Relaxed structures: P4/nmm LaCuOSe(102) on Fm-3m GeTe(110)

1 cell of LaCuOSe(102) on 2 of GeTe(110), with [010] along [1-10]; the film is strained by +4.0% and −0.2% in the plane and −1.4% along its normal. The learned potential PET-MAD placed the film on the substrate, for up to three pairs of terminations. DFT then relaxed up to 6 Å on each side of the interface, with the rest of the substrate held and the rest of the film rigid, and the same atoms of each slab alone.

The interface (14 Cu, 22 Ge, 14 La, 14 O, 14 Se and 22 Te atoms), relaxed in r2SCAN+rVV10:
100
Lattice="4.2036 0 0 0 11.8895 0 0 0 56" pbc="T T F"
Te 0.003 2.885 6.909
Te 0.003 8.83 6.909
Ge 0.003 0.172 7.202
Ge 0.003 6.117 7.202
Ge 2.106 3.04 8.796
Ge 2.106 8.985 8.796
Te 2.105 5.878 9.039
Te 2.105 11.822 9.039
Te 0 2.919 11.239
Te 0 8.864 11.239
Ge 0.002 0.193 11.322
Ge 0.002 6.138 11.322
Te 2.102 0 13.275
Ge 2.102 2.972 13.275
Te 2.102 5.945 13.275
Ge 2.102 8.917 13.275
Ge 0 0 15.377
Te 0 2.972 15.377
Ge 0 5.945 15.377
Te 0 8.917 15.377
Te 2.102 0 17.479
Ge 2.102 2.972 17.479
Te 2.102 5.945 17.479
Ge 2.102 8.917 17.479
Ge 0 0 19.58
Te 0 2.972 19.58
Ge 0 5.945 19.58
Te 0 8.917 19.58
Te 2.102 0 21.682
Ge 2.102 2.972 21.682
Te 2.102 5.945 21.682
Ge 2.102 8.917 21.682
Ge 4.203 11.707 23.628
Te 4.202 8.954 23.688
Te 4.197 3.004 23.787
Ge 4.198 5.816 23.954
Te 2.097 0.005 25.88
Te 2.1 5.946 25.9
Ge 2.096 2.919 26.004
Ge 2.1 8.735 25.985
Ge 4.199 11.607 27.684
Te 4.201 8.89 27.843
Te 4.191 2.953 28.03
Ge 4.171 5.588 28.748
Cu 2.067 5.832 30.141
O 2.087 11.607 30.278
La 2.086 1.951 30.786
Se 2.09 8.185 30.819
La 4.187 10.759 30.936
Se 4.176 4.787 31.267
O 4.188 1.156 31.594
Cu 4.193 7.307 31.807
O 2.085 2.548 33.103
Cu 2.093 8.531 33.221
Se 2.093 10.968 33.647
La 2.084 4.827 33.801
La 4.187 1.678 33.924
Se 4.191 7.451 34.241
O 4.186 3.949 34.596
Cu 4.202 9.903 34.584
O 2.085 5.325 36.099
Cu 2.086 11.289 36.115
Se 2.084 1.842 36.581
La 2.087 7.581 36.718
La 4.186 4.462 36.92
Se 4.187 10.208 37.061
Cu 4.186 0.765 37.527
O 4.188 6.724 37.539
Cu 2.086 2.139 39.044
O 2.085 8.064 39.027
Se 2.084 4.58 39.51
La 2.087 10.32 39.647
La 4.186 7.201 39.849
Se 4.187 1.058 39.99
Cu 4.186 3.503 40.456
O 4.188 9.462 40.468
Cu 2.086 4.877 41.973
O 2.085 10.802 41.956
Se 2.084 7.319 42.439
La 2.087 1.169 42.575
La 4.186 9.94 42.777
Se 4.187 3.796 42.919
O 4.188 0.311 43.397
Cu 4.186 6.242 43.384
O 2.085 1.723 44.867
Cu 2.094 7.715 44.913
Se 2.087 10.142 45.348
La 2.085 4.004 45.422
La 4.185 0.853 45.679
Se 4.193 6.64 45.822
O 4.187 3.156 46.267
Cu 4.192 9.101 46.368
O 2.085 4.503 47.767
Cu 2.082 10.345 47.817
Se 2.081 1.014 48.449
La 2.078 6.761 48.423
La 4.184 3.676 48.498
Cu 4.184 11.664 48.686
Se 4.179 9.27 48.815
O 4.19 5.879 49.128

The strained slab of P4/nmm LaCuOSe(102) alone (14 Cu, 14 La, 14 O and 14 Se atoms), relaxed in r2SCAN+rVV10:
56
Lattice="4.2036 0 0 0 11.8895 0 0 0 32" pbc="T T F"
O 2.081 11.684 6.58
Se 2.079 8.268 6.899
Cu 2.081 5.885 7.07
La 2.082 1.995 7.23
Se 4.183 4.65 7.29
La 4.183 10.787 7.295
O 4.183 1.157 7.949
Cu 4.182 7.226 7.922
Cu 2.094 8.467 9.335
O 2.082 2.496 9.463
Se 2.082 10.929 9.915
La 2.082 4.815 10.049
La 4.184 1.645 10.305
Se 4.189 7.416 10.398
Cu 4.185 9.838 10.824
O 4.184 3.933 10.873
O 2.083 5.344 12.345
Cu 2.083 11.308 12.362
Se 2.082 1.86 12.828
La 2.084 7.6 12.965
La 4.183 4.481 13.167
Se 4.184 10.227 13.308
Cu 4.184 0.783 13.774
O 4.185 6.742 13.786
Cu 2.083 2.157 15.291
O 2.083 8.082 15.274
Se 2.082 4.599 15.757
La 2.084 10.338 15.893
La 4.183 7.22 16.095
Se 4.184 1.076 16.237
Cu 4.184 3.522 16.703
O 4.185 9.481 16.715
Cu 2.083 4.896 18.22
O 2.083 10.821 18.203
Se 2.082 7.338 18.686
La 2.084 1.187 18.822
La 4.183 9.958 19.024
Se 4.184 3.815 19.166
O 4.185 0.33 19.643
Cu 4.184 6.26 19.631
O 2.083 1.742 21.114
Cu 2.091 7.734 21.16
Se 2.084 10.161 21.595
La 2.082 4.023 21.669
La 4.182 0.871 21.925
Se 4.191 6.659 22.069
O 4.184 3.175 22.514
Cu 4.19 9.12 22.615
O 2.083 4.521 24.014
Cu 2.079 10.364 24.064
Se 2.078 1.032 24.696
La 4.182 3.695 24.745
La 2.075 6.779 24.67
Cu 4.181 11.682 24.933
Se 4.177 9.289 25.061
O 4.187 5.898 25.375
